Relaxed structures from a DFT study of Se on W's site in free-standing monolayer WSe2 (2H) under 2% biaxial compression

They can include metastable forms and reference structures, such as a clean host or a free molecule. Learned potentials proposed many of the starting structures, and made any amorphous part.

A slab (Se73W35, charge +2), relaxed in r2SCAN+rVV10:
108
Lattice="19.3992 0 0 -9.6996 16.8002 0 0 0 19" pbc="T T F"
Se 16.187 1.841 7.845
Se 3.247 1.875 7.8
Se 6.479 1.873 7.809
Se 9.701 1.872 7.806
Se 12.928 1.865 7.806
Se -0.044 2.043 7.766
Se -1.625 4.748 7.772
Se 1.635 4.715 7.804
Se 4.862 4.675 7.809
Se 8.09 4.671 7.806
Se 11.317 4.668 7.812
Se 14.546 4.664 7.813
Se -3.24 7.479 7.811
Se 0.004 7.49 7.81
Se 3.24 7.479 7.804
Se 6.472 7.465 7.806
Se 9.701 7.467 7.812
Se 12.93 7.465 7.803
Se -4.843 10.255 7.811
Se -1.614 10.269 7.803
Se 1.61 10.267 7.804
Se 4.838 10.253 7.809
Se 8.079 10.263 7.806
Se 11.312 10.266 7.814
Se -6.401 13.019 7.773
Se 6.405 13.021 7.782
Se -3.211 13.059 7.811
Se -0.003 13.061 7.804
Se 3.21 13.053 7.812
Se 9.688 13.099 7.846
Se -7.952 15.741 7.766
Se 4.778 15.837 7.782
Se 7.988 15.812 7.846
Se -4.799 15.859 7.804
Se -1.602 15.866 7.804
Se 1.599 15.864 7.81
W 6.494 0.003 9.501
W 9.695 0.008 9.501
W 12.912 -0.001 9.501
Se 0.593 0.342 9.499
W 4.862 2.807 9.5
W 8.091 2.807 9.501
W 11.316 2.797 9.501
W 14.541 2.792 9.501
W -1.648 2.945 9.5
W 1.654 2.873 9.5
W -3.231 5.61 9.501
W -0.003 5.622 9.501
W 3.249 5.623 9.501
W 6.477 5.604 9.501
W 9.701 5.601 9.501
W 12.934 5.606 9.501
W -1.62 8.413 9.501
W 1.624 8.41 9.501
W 4.854 8.392 9.501
W 8.08 8.402 9.501
W 11.322 8.398 9.501
W 14.54 8.395 9.501
W -6.456 11.197 9.501
W -3.224 11.191 9.501
W -0.003 11.199 9.501
W 3.219 11.187 9.501
W 6.455 11.183 9.501
W 9.689 11.197 9.501
W -7.973 13.9 9.501
W -4.833 13.986 9.501
W -1.604 14.002 9.501
W 1.598 13.995 9.501
W 4.827 13.987 9.501
W 7.956 13.954 9.501
W 6.362 16.714 9.501
W -6.384 16.796 9.5
Se 16.187 1.841 11.156
Se 3.247 1.875 11.201
Se 6.479 1.874 11.192
Se 9.701 1.873 11.196
Se 12.928 1.866 11.196
Se -0.044 2.043 11.234
Se -1.625 4.747 11.229
Se 1.635 4.715 11.197
Se 4.862 4.674 11.192
Se 8.089 4.671 11.195
Se 11.317 4.668 11.19
Se 14.547 4.664 11.188
Se -3.24 7.478 11.191
Se 0.004 7.49 11.191
Se 3.24 7.479 11.198
Se 6.472 7.465 11.196
Se 9.701 7.467 11.19
Se 12.93 7.465 11.199
Se -4.843 10.255 11.191
Se -1.614 10.268 11.199
Se 1.61 10.267 11.198
Se 4.838 10.253 11.192
Se 8.079 10.263 11.196
Se 11.312 10.266 11.189
Se -6.401 13.019 11.229
Se 6.405 13.02 11.22
Se -3.211 13.059 11.192
Se -0.003 13.061 11.198
Se 3.21 13.053 11.19
Se 9.688 13.098 11.157
Se -7.953 15.741 11.234
Se 4.779 15.837 11.221
Se 7.988 15.813 11.158
Se -4.799 15.859 11.197
Se -1.603 15.867 11.198
Se 1.599 15.864 11.193

A slab (Se73W35, charge +2, net moment 2 μB), relaxed in r2SCAN+rVV10:
108
Lattice="19.3992 0 0 -9.6996 16.8002 0 0 0 19" pbc="T T F"
Se -0.052 2.09 7.701
Se -7.915 15.709 7.702
Se 3.262 1.882 7.783
Se 6.489 1.87 7.827
Se 9.703 1.866 7.843
Se 12.918 1.857 7.85
Se 1.643 4.741 7.796
Se 4.866 4.682 7.827
Se 8.088 4.668 7.837
Se 11.311 4.663 7.841
Se 14.536 4.664 7.835
Se -1.635 4.753 7.782
Se -3.241 7.483 7.828
Se 0.007 7.5 7.83
Se 3.246 7.49 7.835
Se 6.469 7.468 7.842
Se 9.695 7.462 7.841
Se 12.927 7.462 7.828
Se -4.839 10.251 7.828
Se -1.606 10.272 7.831
Se 1.621 10.277 7.844
Se 11.309 10.254 7.836
Se -6.402 13.007 7.784
Se 6.418 13.045 7.85
Se -3.2 13.054 7.831
Se 0.012 13.064 7.845
Se 4.804 15.833 7.848
Se -4.771 15.85 7.797
Se -1.589 15.863 7.836
Se 16.151 1.841 7.861
Se 4.847 10.266 7.857
Se 8.069 10.257 7.85
Se 3.224 13.06 7.872
Se 9.671 13.062 7.86
Se 1.614 15.862 7.858
Se 8.087 15.87 8.104
Se 0.663 0.38 9.346
W 6.49 -0.002 9.519
W 9.699 0.005 9.541
W 4.861 2.805 9.506
W 8.088 2.803 9.53
W 11.311 2.8 9.538
W 14.535 2.799 9.533
W -1.67 2.929 9.493
W 1.644 2.887 9.47
W -3.237 5.617 9.516
W 0 5.619 9.505
W 3.245 5.619 9.518
W 6.473 5.6 9.53
W 9.698 5.598 9.532
W 12.928 5.604 9.526
W -1.62 8.411 9.522
W 1.625 8.411 9.53
W 4.855 8.395 9.541
W 8.081 8.393 9.538
W 11.319 8.391 9.527
W 14.541 8.394 9.522
W -6.453 11.187 9.517
W -3.225 11.19 9.523
W 0.001 11.199 9.537
W 9.694 11.184 9.534
W -8.002 13.888 9.495
W -4.832 13.989 9.507
W -1.602 14 9.531
W -6.376 16.778 9.471
W 3.228 11.189 9.552
W 6.458 11.189 9.555
W 8.001 13.913 9.584
W 1.605 13.998 9.553
W 4.837 13.992 9.574
W 3.22 16.797 9.556
W 6.349 16.764 9.582
Se 3.225 1.861 11.174
Se 6.464 1.869 11.21
Se 9.694 1.873 11.232
Se 12.922 1.877 11.236
Se 16.171 1.888 11.206
Se -0.065 1.988 11.172
Se -1.622 4.733 11.224
Se 1.623 4.693 11.203
Se 4.851 4.661 11.21
Se 8.084 4.666 11.225
Se 11.315 4.671 11.224
Se 14.545 4.677 11.214
Se -3.24 7.476 11.212
Se 0 7.477 11.208
Se 3.235 7.468 11.226
Se 6.47 7.456 11.231
Se 9.704 7.461 11.224
Se 12.932 7.464 11.222
Se 4.842 10.248 11.243
Se 8.087 10.249 11.235
Se -4.844 10.255 11.213
Se -1.619 10.264 11.224
Se 1.608 10.261 11.237
Se 11.324 10.254 11.215
Se -6.413 13.028 11.225
Se -3.223 13.06 11.21
Se -0.009 13.059 11.237
Se 3.208 13.05 11.249
Se 9.722 13.054 11.21
Se -8.009 15.75 11.173
Se 7.968 15.798 11.245
Se -4.823 15.857 11.204
Se -1.614 15.865 11.227
Se 1.597 15.867 11.243
Se 6.413 13.019 11.298
Se 4.782 15.843 11.299

A slab (Se73W35, charge +2, net moment 4 μB), relaxed in r2SCAN+rVV10:
108
Lattice="19.3992 0 0 -9.6996 16.8002 0 0 0 19" pbc="T T F"
Se -0.053 2.02 7.742
Se -7.977 15.745 7.744
Se 3.232 1.866 7.804
Se 6.471 1.871 7.806
Se 9.699 1.869 7.804
Se 12.923 1.867 7.807
Se 16.159 1.867 7.827
Se -1.625 4.732 7.78
Se 1.63 4.709 7.802
Se 4.856 4.669 7.805
Se 8.082 4.666 7.8
Se 11.315 4.67 7.806
Se 14.547 4.672 7.801
Se -3.235 7.48 7.806
Se 0.006 7.487 7.802
Se 3.237 7.479 7.799
Se 6.468 7.465 7.804
Se 9.702 7.464 7.806
Se 12.931 7.466 7.806
Se -4.839 10.259 7.806
Se -1.613 10.269 7.801
Se 1.615 10.271 7.802
Se 4.848 10.261 7.803
Se 8.079 10.258 7.806
Se 11.32 10.262 7.8
Se -6.414 13.027 7.779
Se 6.422 13.046 7.768
Se -3.212 13.062 7.803
Se 0.003 13.064 7.803
Se 3.219 13.059 7.807
Se 9.697 13.06 7.827
Se 4.81 15.839 7.768
Se -4.806 15.857 7.802
Se -1.604 15.864 7.799
Se 1.611 15.869 7.803
Se 8.013 15.827 7.881
W 6.495 0.001 9.497
W 9.697 0.001 9.496
Se 0.622 0.359 9.506
W 4.851 2.801 9.497
W 8.086 2.806 9.496
W 11.31 2.804 9.496
W 14.532 2.811 9.497
W -1.655 2.914 9.498
W 1.631 2.87 9.498
W -3.239 5.618 9.497
W -0.002 5.626 9.498
W 3.249 5.624 9.497
W 6.473 5.6 9.496
W 9.693 5.596 9.496
W 12.938 5.599 9.497
W -1.612 8.41 9.497
W 1.623 8.41 9.497
W 4.85 8.397 9.496
W 8.084 8.393 9.496
W 11.318 8.405 9.497
W 14.548 8.399 9.497
W -6.454 11.187 9.497
W -3.222 11.2 9.497
W -0.002 11.199 9.496
W 3.232 11.191 9.496
W 6.457 11.204 9.496
W 9.701 11.18 9.497
W -8.003 13.908 9.498
W 8.005 13.917 9.495
W -4.828 13.985 9.498
W -1.605 14.002 9.497
W 1.608 14.004 9.496
W 4.84 13.994 9.495
W -6.398 16.777 9.499
W 3.231 16.791 9.496
W 6.355 16.774 9.495
Se 8.015 15.828 11.105
Se 3.234 1.868 11.192
Se 6.472 1.871 11.188
Se 9.699 1.869 11.189
Se 12.923 1.867 11.186
Se 16.158 1.866 11.166
Se -1.625 4.732 11.216
Se 1.631 4.711 11.193
Se 4.856 4.669 11.188
Se 8.082 4.666 11.193
Se 11.315 4.67 11.187
Se 14.547 4.672 11.194
Se -3.235 7.481 11.189
Se 0.007 7.488 11.192
Se 3.238 7.48 11.194
Se 6.468 7.465 11.189
Se 9.702 7.464 11.187
Se 12.931 7.465 11.188
Se -4.839 10.258 11.189
Se -1.613 10.269 11.193
Se 1.616 10.271 11.19
Se 4.849 10.261 11.188
Se 8.078 10.258 11.186
Se 11.32 10.262 11.194
Se -6.414 13.027 11.217
Se 6.422 13.047 11.223
Se -3.212 13.062 11.192
Se 0.003 13.064 11.19
Se 3.219 13.059 11.184
Se 9.694 13.06 11.166
Se 4.81 15.838 11.223
Se -4.804 15.857 11.193
Se -1.603 15.864 11.194
Se 1.611 15.869 11.189
Se -0.052 2.024 11.258
Se -7.973 15.743 11.257

A slab (Se73W35), relaxed in r2SCAN+rVV10:
108
Lattice="19.3992 0 0 -9.6996 16.8002 0 0 0 19" pbc="T T F"
Se 3.23 1.876 7.822
Se 6.47 1.869 7.813
Se 9.7 1.868 7.809
Se 12.93 1.869 7.814
Se 16.17 1.876 7.823
Se -1.625 4.707 7.804
Se 1.625 4.707 7.804
Se 4.852 4.675 7.808
Se 8.084 4.666 7.81
Se 11.315 4.666 7.81
Se 14.547 4.674 7.808
Se -3.232 7.477 7.805
Se 0 7.481 7.808
Se 3.233 7.477 7.805
Se 6.467 7.464 7.81
Se 9.7 7.463 7.81
Se 12.932 7.464 7.81
Se -4.838 10.253 7.807
Se -1.611 10.267 7.807
Se 1.612 10.267 7.807
Se 4.838 10.253 7.807
Se 8.082 10.259 7.811
Se 11.317 10.259 7.811
Se -6.425 13.023 7.795
Se 6.425 13.023 7.795
Se -3.214 13.055 7.809
Se 0 13.063 7.807
Se 3.215 13.055 7.81
Se 9.7 13.069 7.82
Se -7.914 15.814 7.757
Se -4.795 15.844 7.796
Se 4.794 15.844 7.796
Se 7.912 15.814 7.757
Se -1.604 15.865 7.807
Se 1.604 15.865 7.808
Se 0 1.902 7.866
W 3.339 0.009 9.5
W 9.7 0.002 9.5
W 16.059 0.007 9.5
W 4.85 2.811 9.499
W 8.086 2.8 9.5
W 11.313 2.8 9.5
W 14.55 2.811 9.5
W -1.606 2.851 9.5
W 1.608 2.85 9.499
W -3.243 5.625 9.5
W 0 5.626 9.5
W 3.242 5.625 9.499
W 6.469 5.599 9.499
W 9.7 5.599 9.5
W 12.931 5.599 9.5
W -4.847 8.397 9.5
W -1.617 8.408 9.5
W 1.617 8.408 9.5
W 4.847 8.397 9.5
W 8.084 8.395 9.5
W 11.316 8.395 9.5
W -6.451 11.178 9.5
W -3.224 11.191 9.5
W 0 11.201 9.5
W 3.225 11.191 9.5
W 6.451 11.178 9.5
W 9.7 11.19 9.5
W -7.995 13.945 9.5
W 7.997 13.945 9.5
W -4.83 13.979 9.5
W -1.606 13.999 9.5
W 1.606 13.999 9.5
W 4.831 13.979 9.5
Se 9.7 16.06 9.501
W -3.212 16.792 9.5
W 3.212 16.792 9.501
Se 0.001 1.902 11.133
Se 3.23 1.877 11.177
Se 6.469 1.87 11.186
Se 9.7 1.868 11.191
Se 12.93 1.87 11.187
Se 16.171 1.876 11.177
Se -1.625 4.707 11.196
Se 1.625 4.706 11.195
Se 4.852 4.675 11.191
Se 8.084 4.666 11.189
Se 11.315 4.666 11.19
Se 14.547 4.675 11.192
Se -3.232 7.477 11.194
Se 0 7.481 11.191
Se 3.233 7.477 11.194
Se 6.467 7.464 11.189
Se 9.7 7.463 11.19
Se 12.932 7.464 11.189
Se -4.838 10.253 11.193
Se -1.611 10.266 11.193
Se 1.612 10.266 11.193
Se 4.838 10.253 11.193
Se 8.082 10.259 11.189
Se 11.317 10.259 11.189
Se -6.425 13.023 11.205
Se 6.426 13.023 11.205
Se -3.214 13.055 11.19
Se 0 13.063 11.193
Se 3.214 13.054 11.191
Se 9.7 13.069 11.18
Se -7.913 15.814 11.243
Se -4.795 15.845 11.204
Se 4.794 15.844 11.205
Se 7.913 15.814 11.243
Se -1.604 15.865 11.193
Se 1.604 15.865 11.193

A slab (Se73W35, net moment 2 μB), relaxed in r2SCAN+rVV10:
108
Lattice="19.3992 0 0 -9.6996 16.8002 0 0 0 19" pbc="T T F"
Se -0.041 2.016 7.749
Se 16.174 1.844 7.84
Se 3.233 1.866 7.811
Se 6.472 1.869 7.811
Se 9.701 1.868 7.81
Se 12.93 1.864 7.81
Se -1.623 4.728 7.776
Se 1.629 4.708 7.805
Se 4.855 4.67 7.811
Se 8.087 4.668 7.81
Se 11.318 4.667 7.812
Se 14.549 4.665 7.812
Se -3.238 7.476 7.811
Se 0.002 7.485 7.81
Se 3.237 7.478 7.806
Se 6.469 7.466 7.81
Se 9.701 7.467 7.812
Se 12.931 7.465 7.808
Se -4.844 10.257 7.811
Se -1.615 10.267 7.806
Se 1.612 10.268 7.807
Se 4.84 10.258 7.808
Se 8.08 10.265 7.81
Se 11.316 10.266 7.812
Se -6.416 13.03 7.777
Se 6.426 13.037 7.797
Se -3.216 13.059 7.811
Se -0.001 13.061 7.807
Se 3.215 13.056 7.81
Se 9.685 13.085 7.84
Se -7.974 15.756 7.75
Se 4.804 15.845 7.797
Se 8.004 15.821 7.814
Se -4.808 15.856 7.805
Se -1.605 15.864 7.807
Se 1.605 15.862 7.808
W 9.698 0.001 9.5
Se 0.57 0.329 9.501
W 4.855 2.803 9.5
W 8.087 2.803 9.5
W 11.316 2.799 9.5
W 14.542 2.799 9.5
W -1.651 2.923 9.5
W 1.632 2.871 9.5
W -3.23 5.613 9.5
W -0.003 5.62 9.5
W 3.243 5.62 9.5
W 6.471 5.601 9.5
W 9.701 5.6 9.5
W 12.935 5.602 9.5
W -1.619 8.409 9.5
W 1.62 8.408 9.5
W 4.85 8.397 9.5
W 8.083 8.4 9.5
W 11.32 8.399 9.5
W 14.546 8.398 9.5
W -6.453 11.195 9.501
W -3.227 11.193 9.5
W -0.003 11.198 9.5
W 3.223 11.191 9.5
W 6.45 11.184 9.5
W 9.695 11.193 9.501
W -7.994 13.908 9.5
W -4.834 13.987 9.5
W -1.608 13.999 9.5
W 1.604 13.995 9.5
W 4.826 13.986 9.501
W 8.001 13.971 9.501
W 6.4 16.743 9.5
W -6.397 16.777 9.5
W -3.211 16.798 9.5
W 3.211 16.793 9.501
Se 16.175 1.844 11.161
Se 3.233 1.867 11.19
Se 6.472 1.869 11.189
Se 9.701 1.868 11.19
Se 12.93 1.864 11.191
Se -1.623 4.728 11.224
Se 1.629 4.708 11.195
Se 4.855 4.67 11.189
Se 8.087 4.668 11.191
Se 11.318 4.667 11.188
Se 14.549 4.666 11.189
Se -3.238 7.476 11.19
Se 0.002 7.485 11.19
Se 3.237 7.478 11.194
Se 6.469 7.466 11.19
Se 9.701 7.467 11.188
Se 12.931 7.465 11.192
Se -4.844 10.257 11.19
Se -1.615 10.267 11.195
Se 1.612 10.268 11.193
Se 4.84 10.258 11.192
Se 8.08 10.265 11.191
Se 11.316 10.266 11.189
Se -6.416 13.03 11.224
Se 6.425 13.037 11.204
Se -3.216 13.059 11.19
Se -0.001 13.061 11.193
Se 3.215 13.056 11.191
Se 9.685 13.084 11.161
Se 4.804 15.846 11.204
Se 8.004 15.821 11.187
Se -4.808 15.856 11.196
Se -1.605 15.864 11.194
Se 1.605 15.862 11.193
Se -0.041 2.016 11.251
Se -7.974 15.757 11.25

A slab (Se73W35, charge +1, net moment 1 μB), relaxed in r2SCAN+rVV10:
108
Lattice="19.3992 0 0 -9.6996 16.8002 0 0 0 19" pbc="T T F"
Se 3.217 1.866 7.836
Se 6.468 1.868 7.813
Se 9.7 1.868 7.806
Se 12.932 1.868 7.813
Se 16.183 1.865 7.837
Se -1.626 4.725 7.793
Se 1.626 4.725 7.793
Se 4.852 4.672 7.807
Se 8.084 4.664 7.811
Se 11.315 4.664 7.811
Se 14.548 4.671 7.807
Se -3.236 7.48 7.807
Se 0 7.487 7.809
Se 3.236 7.48 7.807
Se 6.469 7.461 7.809
Se 9.7 7.458 7.808
Se 12.931 7.461 7.809
Se -4.841 10.253 7.806
Se -1.612 10.268 7.806
Se 1.612 10.268 7.806
Se 4.841 10.253 7.805
Se 8.083 10.253 7.81
Se 11.317 10.253 7.81
Se -6.431 13.024 7.802
Se 6.431 13.024 7.802
Se -3.215 13.052 7.811
Se 0 13.063 7.805
Se 3.215 13.052 7.81
Se 9.7 13.055 7.807
Se -7.913 15.813 7.761
Se -4.784 15.837 7.784
Se 4.784 15.837 7.784
Se 7.912 15.813 7.761
Se -1.603 15.865 7.81
Se 1.603 15.865 7.81
Se 0 1.942 7.852
W 9.7 0.005 9.501
W 4.851 2.81 9.501
W 8.087 2.796 9.501
W 11.313 2.796 9.501
W 14.549 2.81 9.5
W -1.597 2.893 9.5
W 1.599 2.891 9.5
W -3.243 5.622 9.5
W 0 5.627 9.5
W 3.243 5.622 9.5
W 6.467 5.598 9.501
W 9.7 5.596 9.501
W 12.933 5.597 9.501
W -1.619 8.411 9.5
W 1.619 8.411 9.5
W 4.853 8.398 9.5
W 8.085 8.39 9.5
W 11.315 8.39 9.501
W 14.547 8.398 9.501
W -3.227 11.188 9.501
W 0 11.201 9.501
W 3.227 11.188 9.501
W 6.454 11.174 9.5
W 9.7 11.186 9.5
W 12.946 11.174 9.501
W -8.025 13.934 9.5
W 8.025 13.934 9.5
W -4.83 13.985 9.501
W -1.606 13.996 9.501
W 1.606 13.996 9.501
W 4.83 13.985 9.501
Se 9.7 16.095 9.499
W -6.342 16.775 9.5
W -3.218 16.791 9.501
W 3.218 16.791 9.501
W 6.342 16.774 9.5
Se 0 1.941 11.148
Se 3.217 1.866 11.165
Se 6.468 1.869 11.189
Se 9.7 1.868 11.195
Se 12.932 1.869 11.188
Se 16.184 1.865 11.164
Se -1.626 4.725 11.207
Se 1.626 4.724 11.207
Se 4.851 4.672 11.194
Se 8.084 4.664 11.19
Se 11.315 4.664 11.19
Se 14.548 4.672 11.194
Se -3.236 7.48 11.194
Se 0 7.487 11.191
Se 3.236 7.479 11.194
Se 6.468 7.461 11.192
Se 9.7 7.458 11.193
Se 12.931 7.461 11.192
Se -4.841 10.253 11.196
Se -1.612 10.268 11.195
Se 1.613 10.268 11.195
Se 4.841 10.253 11.196
Se 8.082 10.253 11.191
Se 11.317 10.253 11.191
Se -6.432 13.024 11.199
Se 6.432 13.024 11.199
Se -3.216 13.051 11.191
Se 0 13.062 11.196
Se 3.216 13.051 11.191
Se 9.7 13.055 11.194
Se -7.914 15.813 11.239
Se -4.785 15.837 11.218
Se 4.785 15.837 11.217
Se 7.913 15.813 11.239
Se -1.603 15.865 11.192
Se 1.603 15.865 11.192

A slab (Se73W35, charge +1, net moment 3 μB), relaxed in r2SCAN+rVV10:
108
Lattice="19.3992 0 0 -9.6996 16.8002 0 0 0 19" pbc="T T F"
Se -7.922 15.837 7.745
Se 7.923 15.838 7.743
Se 3.238 1.872 7.822
Se 6.477 1.867 7.804
Se 9.7 1.867 7.801
Se 12.923 1.867 7.804
Se 16.162 1.872 7.823
Se -1.615 4.716 7.765
Se 1.615 4.716 7.765
Se 4.857 4.673 7.802
Se 8.086 4.666 7.804
Se 11.314 4.666 7.804
Se 14.542 4.673 7.803
Se -3.236 7.471 7.801
Se 0 7.483 7.803
Se 3.237 7.471 7.801
Se 6.47 7.466 7.8
Se 9.7 7.464 7.802
Se 12.929 7.466 7.801
Se -4.841 10.254 7.8
Se -1.613 10.265 7.799
Se 1.613 10.266 7.799
Se 4.841 10.255 7.799
Se 8.083 10.261 7.805
Se 11.317 10.261 7.805
Se -6.434 13.033 7.799
Se 6.436 13.034 7.799
Se -3.217 13.052 7.805
Se 0 13.061 7.8
Se 3.217 13.053 7.805
Se 9.7 13.067 7.808
Se -4.789 15.84 7.777
Se 4.79 15.841 7.778
Se -1.604 15.863 7.805
Se 1.604 15.863 7.805
Se 0 1.945 7.873
W 9.7 0.002 9.496
W 4.864 2.809 9.493
W 8.089 2.799 9.494
W 11.311 2.799 9.495
W 14.535 2.809 9.494
W -1.648 2.907 9.49
W 1.647 2.906 9.489
W -3.231 5.606 9.492
W 0 5.61 9.49
W 3.231 5.606 9.491
W 6.47 5.604 9.493
W 9.7 5.6 9.494
W 12.929 5.604 9.494
W -1.621 8.406 9.492
W 1.621 8.406 9.492
W 4.854 8.396 9.493
W 8.085 8.396 9.494
W 11.315 8.396 9.494
W 14.546 8.395 9.493
W -6.453 11.179 9.495
W -3.227 11.188 9.495
W 0 11.197 9.494
W 3.227 11.188 9.494
W 6.454 11.179 9.495
W 9.7 11.193 9.496
W -8.023 13.953 9.498
W -4.83 13.988 9.496
W -1.606 13.994 9.496
W 1.607 13.995 9.495
W 4.831 13.988 9.496
W 8.024 13.953 9.498
Se 9.701 16.079 9.509
W -6.341 16.783 9.496
W -3.218 16.792 9.495
W 3.218 16.792 9.496
W 6.343 16.783 9.496
Se 0 1.94 11.098
Se 3.235 1.876 11.163
Se 6.475 1.869 11.185
Se 9.699 1.868 11.188
Se 12.924 1.868 11.186
Se 16.165 1.876 11.163
Se -1.613 4.715 11.215
Se 1.614 4.715 11.214
Se 4.855 4.674 11.182
Se 8.085 4.667 11.184
Se 11.314 4.667 11.184
Se 14.544 4.674 11.183
Se -3.235 7.469 11.183
Se 0 7.481 11.18
Se 3.236 7.47 11.183
Se 6.469 7.465 11.186
Se 9.7 7.463 11.186
Se 12.93 7.465 11.186
Se -4.84 10.252 11.189
Se -1.612 10.263 11.188
Se 1.613 10.263 11.188
Se 4.84 10.253 11.188
Se 8.082 10.259 11.185
Se 11.317 10.259 11.185
Se -6.433 13.031 11.194
Se 6.434 13.031 11.193
Se -3.216 13.051 11.186
Se 0 13.059 11.19
Se 3.216 13.051 11.186
Se 9.7 13.064 11.187
Se -4.789 15.841 11.215
Se 4.789 15.841 11.215
Se -1.604 15.863 11.186
Se 1.604 15.863 11.187
Se -7.916 15.832 11.255
Se 7.919 15.834 11.257

A slab (Se73W35, charge +1, net moment 1 μB), relaxed in HSE06:
108
Lattice="19.3288 0 0 -9.6644 16.7392 0 0 0 19" pbc="T T F"
Se 3.21 1.861 7.838
Se 6.446 1.862 7.816
Se 9.666 1.862 7.81
Se 12.886 1.862 7.817
Se 16.124 1.858 7.841
Se 8.056 4.648 7.814
Se 11.275 4.648 7.814
Se -1.62 4.71 7.796
Se 1.621 4.709 7.796
Se 4.835 4.658 7.809
Se 14.496 4.657 7.81
Se 6.446 7.435 7.812
Se 9.666 7.432 7.811
Se 12.885 7.435 7.813
Se -3.224 7.454 7.811
Se 0.001 7.462 7.812
Se 3.225 7.454 7.81
Se -4.823 10.218 7.809
Se -1.606 10.232 7.81
Se 1.607 10.232 7.809
Se 4.823 10.217 7.808
Se 8.053 10.216 7.813
Se 11.277 10.217 7.814
Se -6.409 12.979 7.805
Se -3.205 13.006 7.814
Se 0 13.017 7.809
Se 3.204 13.005 7.813
Se 6.409 12.978 7.805
Se 9.665 13.006 7.807
Se -7.891 15.758 7.77
Se -4.768 15.781 7.788
Se -1.597 15.808 7.813
Se 1.597 15.808 7.813
Se 4.767 15.78 7.788
Se 7.889 15.755 7.768
Se 0.001 1.936 7.859
W 9.665 0.006 9.501
W 4.836 2.803 9.5
W 8.059 2.788 9.5
W 11.273 2.788 9.501
W 14.497 2.802 9.501
W -1.589 2.886 9.5
W 1.598 2.883 9.499
W -3.231 5.603 9.5
W 0 5.609 9.5
W 3.232 5.604 9.499
W 6.444 5.579 9.5
W 9.666 5.577 9.5
W 12.887 5.578 9.5
W -4.834 8.37 9.5
W -1.612 8.382 9.5
W 1.614 8.382 9.5
W 4.835 8.369 9.5
W 8.056 8.361 9.5
W 11.275 8.361 9.5
W -6.43 11.136 9.5
W -3.216 11.15 9.5
W 3.216 11.149 9.5
W 6.43 11.135 9.5
W 9.665 11.147 9.5
W 0 11.162 9.5
W -8 13.883 9.499
W -4.814 13.936 9.5
W -1.601 13.947 9.501
W 1.601 13.947 9.501
W 4.813 13.935 9.5
W 8 13.881 9.5
Se 9.665 16.04 9.501
W -6.32 16.717 9.499
W -3.205 16.731 9.5
W 3.206 16.73 9.501
W 6.321 16.711 9.5
Se 0.001 1.936 11.14
Se 3.21 1.861 11.161
Se 6.446 1.863 11.184
Se 9.665 1.862 11.191
Se 12.886 1.863 11.184
Se 16.125 1.857 11.159
Se 8.056 4.648 11.186
Se 11.275 4.648 11.186
Se -1.619 4.71 11.204
Se 1.621 4.709 11.203
Se 4.835 4.658 11.19
Se 14.496 4.657 11.191
Se 6.446 7.435 11.187
Se 9.665 7.433 11.189
Se 12.885 7.435 11.188
Se -3.224 7.454 11.19
Se 0.001 7.461 11.188
Se 3.225 7.454 11.189
Se -4.823 10.218 11.192
Se -1.606 10.232 11.191
Se 1.607 10.232 11.191
Se 4.824 10.217 11.191
Se 8.053 10.216 11.186
Se 11.277 10.217 11.186
Se -6.41 12.98 11.195
Se -3.205 13.006 11.187
Se 0 13.016 11.192
Se 3.205 13.005 11.187
Se 6.41 12.978 11.195
Se 9.664 13.006 11.192
Se -7.891 15.759 11.229
Se -4.768 15.781 11.213
Se -1.597 15.808 11.189
Se 1.597 15.808 11.189
Se 4.768 15.78 11.213
Se 7.889 15.754 11.232
